Relaxed crystal structures

AgGaGeTe4 (I-4), relaxed in r2SCAN+rVV10:
{"group": "I-4", "cell": {"a": 6.094, "c": 11.597}, "sites": [["Ag", "2a", 0, 0, 0], ["Ga", "2c", 0, 0.5, 0.25], ["Ge", "2b", 0, 0, 0.5], ["Te", "8g", 0.2214, 0.2551, 0.6379]]}

BaInAlTe4 (I222), relaxed in r2SCAN+rVV10:
{"group": "I222", "cell": {"a": 8.632, "b": 8.47, "c": 6.931}, "sites": [["Ba", "2a", 0, 0, 0], ["Al", "2b", 0.5, 0, 0], ["In", "2d", 0, 0.5, 0], ["Te", "8k", 0.3303, 0.1776, 0.2315]]}
